Relaxed crystal structures

KTa2S4 (Pmm2), relaxed in r2SCAN+rVV10:
{"group": "Pmm2", "cell": {"a": 3.387, "b": 7.897, "c": 5.77}, "sites": [["K", "1a", 0, 0, 0.6667], ["Ta", "1b", 0, 0.5, -0.0099], ["Ta", "1d", 0.5, 0.5, 0.4766], ["S", "2g", 0, 0.3024, 0.3169], ["S", "2h", 0.5, 0.3077, 0.8179]]}

KTa2S4 (P2/m), relaxed in r2SCAN+rVV10:
{"group": "P2/m", "cell": {"a": 5.804, "b": 3.418, "c": 7.92, "beta": 90.31}, "sites": [["K", "1c", 0, 0, 0.5], ["Ta", "1a", 0, 0, 0], ["Ta", "1e", 0.5, 0.5, 0], ["S", "2m", 0.3388, 0, 0.1933], ["S", "2n", 0.8356, 0.5, 0.1931]]}

TaS2 (P-3m1), relaxed in r2SCAN+rVV10:
{"group": "P-3m1", "cell": {"a": 3.365, "c": 5.954}, "sites": [["Ta", "1a", 0, 0, 0], ["S", "2d", "1/3", "2/3", 0.2553]]}

KTi2TaS6 (P-31m), relaxed in r2SCAN+rVV10:
{"group": "P-31m", "cell": {"a": 5.898, "c": 7.876}, "sites": [["K", "1b", 0, 0, 0.5], ["Ta", "1a", 0, 0, 0], ["Ti", "2c", "1/3", "2/3", 0], ["S", "6k", 0.3365, 0, 0.1851]]}

Hg2Ta3S6 (Amm2), relaxed in r2SCAN+rVV10:
{"group": "Amm2", "cell": {"a": 8.866, "b": 9.992, "c": 5.707}, "sites": [["Hg", "2a", 0, 0, 0.2534], ["Hg", "2a", 0, 0, 0.75], ["Ta", "2b", 0.5, 0, 0.4789], ["Ta", "4e", 0.5, 0.3319, 0.4813], ["S", "4c", 0.3278, 0, -0.1844], ["S", "8f", 0.3234, 0.3335, -0.1851]]}

HgTaS2 (P-6m2), relaxed in r2SCAN+rVV10:
{"group": "P-6m2", "cell": {"a": 3.29, "c": 9.161}, "sites": [["Hg", "1a", 0, 0, 0], ["Ta", "1d", "1/3", "2/3", 0.5], ["S", "2g", 0, 0, 0.33]]}

LiTi2TaS6 (P-3m1), relaxed in r2SCAN+rVV10:
{"group": "P-3m1", "cell": {"a": 3.398, "c": 17.859}, "sites": [["Ta", "1a", 0, 0, 0], ["Li", "1b", 0, 0, 0.5], ["Ti", "2c", 0, 0, 0.3248], ["S", "2d", "1/3", "2/3", 0.0843], ["S", "2d", "1/3", "2/3", 0.7527], ["S", "2d", "1/3", "2/3", 0.4092]]}

KZr2TaS6 (P-31m), relaxed in r2SCAN+rVV10:
{"group": "P-31m", "cell": {"a": 6.156, "c": 7.949}, "sites": [["K", "1b", 0, 0, 0.5], ["Ta", "1a", 0, 0, 0], ["Zr", "2c", "1/3", "2/3", 0], ["S", "6k", 0.3231, 0, 0.189]]}

KTa2S4 (Pm), relaxed in r2SCAN+rVV10:
{"group": "Pm", "cell": {"a": 5.971, "b": 3.417, "c": 7.76, "beta": 89.8}, "sites": [["K", "1a", 0, 0, 0.5], ["Ta", "1a", 0.1106, 0, 0.004], ["Ta", "1b", 0.5285, 0.5, 1.0114], ["S", "1a", 0.4107, 0, 0.2219], ["S", "1b", 0.2316, 0.5, 0.7939], ["S", "1b", 0.9011, 0.5, 0.1782], ["S", "1a", 0.7363, 0, 0.8385]]}

Sn2TaS2 (R3m), relaxed in PBE:
{"group": "R3m", "cell": {"a": 3.333, "c": 35.515}, "sites": [["Ta", "3a", 0, 0, 0.3333], ["S", "3a", 0, 0, 0.0438], ["S", "3a", 0, 0, 0.9561], ["Sn", "3a", 0, 0, 0.1233], ["Sn", "3a", 0, 0, 0.8758]]}

Ta2BS2 (P-3m1), relaxed in PBE:
{"group": "P-3m1", "cell": {"a": 3.326, "c": 9.604}, "sites": [["B", "1a", 0, 0, 0], ["Ta", "2d", "1/3", "2/3", 0.1313], ["S", "2d", "1/3", "2/3", 0.7034]]}

Ta2BS2 (P-3m1), relaxed in r2SCAN+rVV10:
{"group": "P-3m1", "cell": {"a": 3.311, "c": 8.711}, "sites": [["B", "1a", 0, 0, 0], ["Ta", "2d", "1/3", "2/3", 0.1442], ["S", "2d", "1/3", "2/3", 0.675]]}

Ta2BSe2 (P-3m1), relaxed in PBE:
{"group": "P-3m1", "cell": {"a": 3.385, "c": 9.973}, "sites": [["B", "1a", 0, 0, 0], ["Ta", "2d", "1/3", "2/3", 0.1233], ["Se", "2d", "1/3", "2/3", 0.7017]]}

Ta2BS2 (P-3m1), relaxed in r2SCAN:
{"group": "P-3m1", "cell": {"a": 3.322, "c": 8.961}, "sites": [["B", "1a", 0, 0, 0], ["Ta", "2d", "1/3", "2/3", 0.1402], ["S", "2d", "1/3", "2/3", 0.6843]]}

TaSb2 (C2/m), relaxed in PBE:
{"group": "C2/m", "cell": {"a": 10.347, "b": 3.694, "c": 8.384, "beta": 120.48}, "sites": [["Ta", "4i", 0.1505, 0, 0.1883], ["Sb", "4i", 0.4051, 0, 0.1124], ["Sb", "4i", 0.1484, 0, 0.5348]]}
